Relaxed crystal structures

CuC4N3 (Ima2), relaxed in r2SCAN+rVV10:
{"group": "Ima2", "cell": {"a": 7.765, "b": 9.817, "c": 5.641}, "sites": [["Cu", "4b", 0.25, 0.135, 0], ["C", "4b", 0.25, 0.5423, 0.0607], ["C", "4b", 0.25, 0.6188, 0.8518], ["C", "8c", 0.0933, 0.6481, 0.7416], ["N", "4b", 0.25, 0.0249, 0.7304], ["N", "8c", 0.0404, 0.1689, 0.1566]]}

TlC4N3 (R-3c), relaxed in r2SCAN+rVV10:
{"group": "R-3c", "cell": {"a": 7.905, "c": 13.839}, "sites": [["Tl", "6b", 0, 0, 0], ["C", "6a", 0, 0, 0.25], ["C", "18e", 0.1771, 0, 0.25], ["N", "18e", 0.3244, 0, 0.25]]}

CuC4N3 (R-3c), relaxed in r2SCAN+rVV10:
{"group": "R-3c", "cell": {"a": 6.158, "c": 16.107}, "sites": [["Cu", "6b", 0, 0, 0], ["C", "6a", 0, 0, 0.25], ["C", "18e", 0.2253, 0, 0.25], ["N", "18e", 0.4157, 0, 0.25]]}

CuC4N3 (C2/c), relaxed in r2SCAN+rVV10:
{"group": "C2/c", "cell": {"a": 9.511, "b": 6.59, "c": 6.948, "beta": 97.94}, "sites": [["Cu", "4c", 0.25, 0.25, 0], ["C", "4e", 0, 0.242, 0.25], ["C", "4e", 0, 0.4543, 0.25], ["C", "8f", 0.1046, 0.123, 0.3558], ["N", "4e", 0, 0.6308, 0.25], ["N", "8f", 0.179, -0.0028, 0.4293]]}

AgC4N3 (C2/c), relaxed in r2SCAN+rVV10:
{"group": "C2/c", "cell": {"a": 9.773, "b": 6.903, "c": 6.737, "beta": 99.69}, "sites": [["Ag", "4c", 0.25, 0.25, 0], ["C", "4e", 0, 0.2542, 0.25], ["C", "4e", 0, 0.457, 0.25], ["C", "8f", 0.0983, 0.1426, 0.3747], ["N", "4e", 0, 0.6257, 0.25], ["N", "8f", 0.1737, 0.0335, 0.4677]]}

CoC4N3 (R-3c), relaxed in r2SCAN+rVV10:
{"group": "R-3c", "cell": {"a": 6.01, "c": 16.172}, "sites": [["Co", "6b", 0, 0, 0], ["C", "6a", 0, 0, 0.25], ["C", "18e", 0.2309, 0, 0.25], ["N", "18e", 0.4268, 0, 0.25]]}

CoC4N3 (C2/m), relaxed in r2SCAN+rVV10:
{"group": "C2/m", "cell": {"a": 6.27, "b": 9.76, "c": 6.639, "beta": 100.43}, "sites": [["Co", "4g", 0, 0.1447, 0], ["C", "4i", 0.7172, 0, 0.4069], ["C", "4i", 0.7922, 0, 0.6164], ["C", "8j", 0.6782, 0.1208, 0.2933], ["N", "4i", 0.8594, 0, 0.7938], ["N", "8j", 0.641, 0.2139, 0.1821]]}

LiC4N3 (C2/m), no spin, relaxed in r2SCAN+rVV10:
{"group": "C2/m", "cell": {"a": 6.369, "b": 10.471, "c": 6.549, "beta": 100.93}, "sites": [["Li", "4g", 0, 0.1616, 0], ["C", "4i", 0.7248, 0, 0.4129], ["C", "4i", 0.7839, 0, 0.6287], ["C", "8j", 0.6937, 0.114, 0.3008], ["N", "4i", 0.8333, 0, 0.8089], ["N", "8j", 0.6672, 0.2057, 0.1993]]}

RhC4N3 (Fmmm), relaxed in r2SCAN+rVV10:
{"group": "Fmmm", "cell": {"a": 6.622, "b": 9.792, "c": 13.731}, "sites": [["Rh", "8h", 0, 0.1387, 0], ["C", "8i", 0, 0, 0.2006], ["C", "8i", 0, 0, 0.3015], ["C", "16m", 0, 0.1223, 0.3542], ["N", "8i", 0, 0, 0.1151], ["N", "16m", 0, 0.2181, 0.4039]]}

NiC4N3 (C2/m), no spin, relaxed in r2SCAN+rVV10:
{"group": "C2/m", "cell": {"a": 8.88, "b": 13.285, "c": 3.555, "beta": 106.59}, "sites": [["Ni", "4i", 0.1344, 0, 0.2839], ["C", "4g", 0, 0.1919, 0], ["C", "4g", 0, 0.296, 0], ["C", "8j", 0.1241, 0.3518, 0.2419], ["N", "4g", 0, 0.103, 0], ["N", "8j", 0.2226, 0.4025, 0.4357]]}

CuC4N3 (C2/m), relaxed in r2SCAN+rVV10:
{"group": "C2/m", "cell": {"a": 7.28, "b": 9.975, "c": 5.855, "beta": 94.65}, "sites": [["Cu", "4g", 0, 0.1612, 0], ["C", "4i", 0.7058, 0, 0.434], ["C", "4i", 0.7732, 0, 0.6632], ["C", "8j", 0.6482, 0.1197, 0.3261], ["N", "4i", 0.8326, 0, 0.8555], ["N", "8j", 0.5884, 0.2156, 0.2347]]}
